Relaxed structures from a DFT study of gaseous SbH2(NMe2); name: (dimethylamido)dihydridoantimony

They can include metastable forms and fragments. An ion may have rearranged or come apart. Learned potentials proposed many of the starting structures.

The neutral form of SbH2(NMe2) (2 C, 8 H, 1 N and 1 Sb atoms, singlet), relaxed in ωB97X-D3(BJ):
12
pbc="F F F"
Sb 1.012 -1.047 1.452
H -0.478 -1.895 1.594
H 1.613 -2.237 0.393
C -0.329 -0.38 -1.113
N 0.465 0.196 -0.044
C -0.067 1.474 0.401
H -1.357 -0.627 -0.799
H -0.394 0.326 -1.949
H 0.141 -1.295 -1.479
H -0.057 2.19 -0.429
H -1.104 1.41 0.77
H 0.554 1.885 1.202

The cation of SbH2(NMe2) (2 C, 8 H, 1 N and 1 Sb atoms, charge +1, doublet), relaxed in ωB97X-D3(BJ):
12
pbc="F F F"
Sb 1.016 1.179 1.55
H 2.479 0.74 0.817
H 0.953 -0.203 2.528
C -1.174 -0.691 0.348
N -0.042 0.148 0.039
C 0.242 0.365 -1.358
H -1.456 -0.599 1.396
H -2.019 -0.443 -0.301
H -0.89 -1.733 0.149
H 1.168 0.923 -1.489
H 0.315 -0.603 -1.866
H -0.591 0.915 -1.814

The anion of SbH2(NMe2) (2 C, 8 H, 1 N and 1 Sb atoms, charge -1, doublet), relaxed in ωB97X-D3(BJ):
12
pbc="F F F"
Sb 0.465 -1.601 1.387
H -0.602 -3.024 1.76
H 0.79 -2.417 -0.089
C -0.161 0.067 -1.277
N 0.512 0.207 -0.017
C 0.096 1.412 0.645
H -1.27 0.089 -1.192
H 0.113 0.878 -1.98
H 0.11 -0.885 -1.744
H 0.412 2.314 0.089
H -1.005 1.493 0.772
H 0.541 1.467 1.646

The neutral form of SbH(NMe2) (2 C, 7 H, 1 N and 1 Sb atoms, doublet), relaxed in ωB97X-D3(BJ):
11
pbc="F F F"
Sb 1.668 1.181 -1.077
H 2.213 1.783 0.424
C -0.053 0.006 1.177
N 0.12 0.228 -0.24
C -0.731 -0.594 -1.071
H 0.209 -1.024 1.464
H -1.099 0.175 1.467
H 0.574 0.69 1.749
H -1.79 -0.406 -0.849
H -0.567 -0.373 -2.128
H -0.542 -1.667 -0.916

The cation of SbH(NMe2) (2 C, 7 H, 1 N and 1 Sb atoms, charge +1, singlet), relaxed in ωB97X-D3(BJ):
11
pbc="F F F"
Sb 1.537 1.273 -1.07
H 2.134 1.82 0.424
C -0.027 -0.006 1.19
N 0.203 0.164 -0.246
C -0.714 -0.62 -1.082
H 0.09 -1.061 1.45
H -1.048 0.301 1.429
H 0.676 0.591 1.767
H -1.743 -0.32 -0.871
H -0.506 -0.462 -2.142
H -0.602 -1.681 -0.85

The anion of SbH(NMe2) (2 C, 7 H, 1 N and 1 Sb atoms, charge -1, singlet), relaxed in ωB97X-D3(BJ):
11
pbc="F F F"
Sb -1.69 1.374 0.841
H -0.374 2.485 0.578
C -0.215 -0.221 -1.235
N -0.588 -0.275 0.159
C 0.562 -0.612 0.964
H 0.2 -1.191 -1.568
H -1.087 0.011 -1.848
H 0.554 0.55 -1.447
H 0.277 -0.676 2.015
H 1.376 0.138 0.887
H 0.987 -1.584 0.654
